Relaxed structures from a DFT study of In on Pt's site at the coherent twin boundary on (111) in Pt (Fm-3m)

They can include metastable forms and reference structures, such as a clean host or a free molecule. Learned potentials proposed many of the starting structures, and made any amorphous part.

A guest at one site (InPt191), relaxed in r2SCAN:
192
Lattice="8.3613 -4.8274 0 0 9.6548 0 0 0 36.4897" pbc="T T T"
Pt 5.567 -3.214 2.242
Pt 4.177 -0.8 2.243
Pt 6.966 -0.81 2.243
Pt 2.794 1.613 2.242
Pt 5.58 1.61 2.243
Pt 1.395 4.018 2.243
Pt 4.184 4.027 2.243
Pt 0 6.429 2.242
Pt 2.782 6.438 2.243
Pt 1.399 -0.807 2.25
Pt 0 1.615 2.25
Pt 6.963 4.02 2.25
Pt 6.968 -4.023 4.514
Pt 2.802 -1.618 4.534
Pt 5.578 -1.609 4.52
Pt 1.394 0.805 4.514
Pt 4.178 0.801 4.52
Pt 6.966 0.808 4.52
Pt 0 3.235 4.534
Pt 2.783 3.218 4.52
Pt 5.56 3.21 4.534
Pt 1.396 5.636 4.52
Pt 4.183 5.628 4.52
Pt 0 8.045 4.514
Pt 4.189 -2.419 6.798
Pt 6.971 -2.413 6.791
Pt 0 0 6.785
Pt 2.786 -0.003 6.791
Pt 5.574 0 6.791
Pt 1.39 2.414 6.791
Pt 4.172 2.409 6.798
Pt 6.966 2.416 6.791
Pt 0 4.837 6.798
Pt 2.787 4.827 6.791
Pt 5.575 4.824 6.791
Pt 1.395 7.244 6.791
Pt 5.573 -3.218 9.091
Pt 1.393 -0.804 9.09
Pt 4.181 -0.804 9.093
Pt 6.967 -0.805 9.093
Pt 0 1.609 9.09
Pt 2.788 1.61 9.091
Pt 5.574 1.609 9.093
Pt 1.394 4.023 9.093
Pt 4.181 4.023 9.093
Pt 6.968 4.023 9.09
Pt 0 6.435 9.091
Pt 2.787 6.436 9.093
Pt 4.18 -2.413 11.392
Pt 6.967 -2.415 11.39
Pt 0 0 11.39
Pt 2.787 0.001 11.39
Pt 5.574 0 11.392
Pt 1.394 2.413 11.39
Pt 4.182 2.414 11.392
Pt 6.969 2.414 11.39
Pt 0 4.826 11.392
Pt 2.787 4.827 11.392
Pt 5.575 4.828 11.39
Pt 1.393 7.241 11.39
Pt 6.968 -4.023 13.66
Pt 2.787 -1.609 13.66
Pt 5.574 -1.609 13.661
Pt 1.393 0.804 13.66
Pt 4.18 0.804 13.661
Pt 6.968 0.805 13.661
Pt 0 3.218 13.66
Pt 2.787 3.218 13.661
Pt 5.574 3.218 13.66
Pt 1.394 5.632 13.661
Pt 4.181 5.632 13.661
Pt 0 8.046 13.66
Pt 5.574 -3.218 15.933
Pt 1.394 -0.805 15.933
Pt 4.181 -0.805 15.933
Pt 6.968 -0.805 15.933
Pt 0 1.609 15.933
Pt 2.787 1.609 15.933
Pt 5.574 1.609 15.933
Pt 1.394 4.023 15.933
Pt 4.181 4.023 15.933
Pt 6.968 4.023 15.933
Pt 0 6.437 15.933
Pt 2.787 6.437 15.933
Pt 4.181 -2.414 18.208
Pt 6.968 -2.414 18.208
Pt 0 0 18.208
Pt 2.787 0 18.208
Pt 5.574 0 18.208
Pt 1.393 2.414 18.208
Pt 4.181 2.414 18.208
Pt 6.968 2.414 18.208
Pt 0 4.827 18.208
Pt 2.787 4.827 18.208
Pt 5.574 4.827 18.208
Pt 1.393 7.241 18.208
Pt 6.968 -4.023 20.483
Pt 2.787 -1.609 20.482
Pt 5.574 -1.609 20.482
Pt 1.394 0.805 20.483
Pt 4.181 0.805 20.482
Pt 6.968 0.805 20.482
Pt 0 3.218 20.482
Pt 2.787 3.218 20.482
Pt 5.574 3.218 20.482
Pt 1.394 5.632 20.482
Pt 4.181 5.632 20.482
Pt 0 8.046 20.483
Pt 5.574 -3.218 22.755
Pt 1.393 -0.804 22.756
Pt 4.18 -0.804 22.755
Pt 6.968 -0.805 22.755
Pt 0 1.609 22.756
Pt 2.787 1.609 22.755
Pt 5.574 1.609 22.755
Pt 1.394 4.023 22.755
Pt 4.181 4.023 22.755
Pt 6.968 4.023 22.756
Pt 0 6.437 22.755
Pt 2.787 6.437 22.755
Pt 4.182 -2.414 25.023
Pt 6.969 -2.414 25.025
Pt 0 0 25.026
Pt 2.787 -0.001 25.025
Pt 5.574 0 25.023
Pt 1.393 2.414 25.025
Pt 4.18 2.413 25.023
Pt 6.967 2.415 25.025
Pt 0 4.829 25.023
Pt 2.787 4.827 25.023
Pt 5.575 4.827 25.025
Pt 1.394 7.242 25.025
Pt 6.968 -4.023 27.325
Pt 2.788 -1.61 27.324
Pt 5.574 -1.609 27.323
Pt 1.393 0.804 27.325
Pt 4.181 0.804 27.323
Pt 6.967 0.805 27.323
Pt 0 3.22 27.324
Pt 2.787 3.219 27.323
Pt 5.573 3.218 27.324
Pt 1.394 5.632 27.323
Pt 4.181 5.632 27.323
Pt 0 8.046 27.325
Pt 4.172 -2.409 29.617
Pt 6.966 -2.416 29.624
Pt 0 0 29.63
Pt 2.786 0.003 29.624
Pt 5.574 0 29.624
Pt 1.395 2.411 29.624
Pt 4.189 2.419 29.617
Pt 6.971 2.413 29.624
Pt 0 4.817 29.617
Pt 2.787 4.827 29.624
Pt 5.575 4.83 29.624
Pt 1.39 7.241 29.624
Pt 5.56 -3.21 31.881
Pt 1.394 -0.805 31.901
Pt 4.178 -0.801 31.895
Pt 6.966 -0.808 31.895
Pt 0 1.609 31.901
Pt 2.802 1.618 31.881
Pt 5.578 1.609 31.895
Pt 1.396 4.019 31.895
Pt 4.183 4.026 31.895
Pt 6.968 4.023 31.901
Pt 0 6.42 31.881
Pt 2.783 6.437 31.895
Pt 6.963 -4.02 34.165
Pt 2.794 -1.613 34.173
Pt 5.58 -1.61 34.172
Pt 1.399 0.807 34.165
Pt 4.177 0.8 34.172
Pt 6.966 0.81 34.172
Pt 0 3.226 34.173
Pt 2.782 3.217 34.172
Pt 5.567 3.214 34.173
Pt 1.395 5.637 34.172
Pt 4.184 5.628 34.172
Pt 0 8.04 34.165
Pt 4.181 -2.414 36.453
Pt 6.964 -2.407 36.453
In 0 0 36.453
Pt 2.795 0 36.453
Pt 5.574 0 36.453
Pt 1.397 2.42 36.453
Pt 4.181 2.414 36.453
Pt 6.964 2.407 36.453
Pt 0 4.827 36.453
Pt 2.787 4.827 36.453
Pt 5.566 4.827 36.453
Pt 1.397 7.234 36.453
